Relaxed structures from a DFT study of the aqueous equilibrium [Sn(OH)6]²⁻ + Cl⁻ + H⁺ ⇌ [SnCl(OH)5]²⁻ + H2O

They can include metastable forms and fragments. Learned potentials proposed many of the starting structures.

A dissolved species (1 Cl, 5 H, 5 O and 1 Sn atoms, charge -2, singlet), relaxed in B3LYP-D4 in a continuum of water:
12
pbc="F F F"
Sn 0.081 0.006 -0.116
Cl 2.109 -0.763 -1.514
O 0.983 -1.025 1.461
O -0.614 1.147 -1.709
O -1.612 0.361 1.045
O -0.927 -1.677 -0.81
O 1.023 1.767 0.455
H 0.359 -1.005 2.203
H -1.114 0.566 -2.302
H -1.567 1.258 1.408
H -0.311 -2.205 -1.339
H 1.589 1.572 1.217

A dissolved species (1 Cl, 5 H, 5 O and 1 Sn atoms, charge -2, singlet), relaxed in B3LYP-D4 in a continuum of water:
12
pbc="F F F"
Sn 0.016 0.125 0.023
Cl -0.219 2.6 -0.68
O -1.918 0.245 0.781
O 0.178 -1.851 0.652
O 0.739 0.71 1.883
O 1.93 0.173 -0.793
O -0.698 -0.486 -1.839
H 1.68 0.923 1.794
H -1.667 -0.47 -1.811
H -2.234 1.155 0.675
H -0.145 -2.432 -0.052
H 2.339 -0.692 -0.631

A dissolved species (1 Cl, 5 H, 5 O and 1 Sn atoms, charge -2, singlet), relaxed in B3LYP-D4 in a continuum of water:
12
pbc="F F F"
Sn -0.112 0.251 -0.04
Cl -0.553 2.753 -0.322
O 0.204 0.169 -2.098
O 1.912 0.63 0.302
O 0.208 -1.803 0.185
O -0.453 0.519 1.998
O -2.123 -0.167 -0.376
H 0.399 -0.754 -2.325
H 2.349 0.739 -0.556
H 1.151 -1.952 0.357
H -0.379 -0.351 2.42
H -2.604 -0.033 0.455

A dissolved species with 12 outer waters (1 Cl, 29 H, 17 O and 1 Sn atoms, charge -2, singlet), relaxed in B3LYP-D4 in a continuum of water:
48
pbc="F F F"
Sn 0.517 0.568 -0.53
Cl -0.005 2.76 -1.801
O -1.521 0.303 -0.226
O 0.998 -1.274 0.306
O 0.516 1.577 1.302
O 2.523 1.024 -0.658
O 0.437 -0.4 -2.363
H 1.434 1.72 1.592
H 0.21 0.233 -3.061
H -1.959 1.114 0.11
H 0.263 -1.923 0.296
H 2.976 0.477 -1.332
O -2.249 -1.307 1.801
H -1.603 -0.994 2.474
H -2.034 -0.717 1.029
O 3.566 1.01 1.829
H 3.184 0.192 2.209
H 3.272 0.988 0.88
O 2.865 -2.668 -0.983
H 3.471 -2.994 -0.302
H 2.174 -2.138 -0.486
O -3.189 2.582 -2.289
H -2.214 2.657 -2.256
H -3.341 1.611 -2.328
O -0.276 -0.039 3.37
H -0.064 0.587 2.629
H 0.515 -0.615 3.382
O -1.395 -2.38 -2.4
H -0.679 -1.686 -2.408
H -2.209 -1.838 -2.405
O -3.15 2.511 0.584
H -3.232 2.715 -0.371
H -2.416 3.075 0.926
O -3.303 -0.257 -2.088
H -2.621 -0.084 -1.369
H -4.109 -0.514 -1.616
O -0.934 3.786 1.643
H -0.357 2.976 1.522
H -1.035 3.881 2.601
O -1.059 -3.276 0.216
H -1.266 -2.983 -0.704
H -1.576 -2.682 0.807
O 2.155 -1.313 2.675
H 1.725 -1.355 1.767
H 2.56 -2.181 2.818
O 3.933 -0.674 -2.503
H 3.623 -1.452 -1.973
H 4.881 -0.604 -2.315
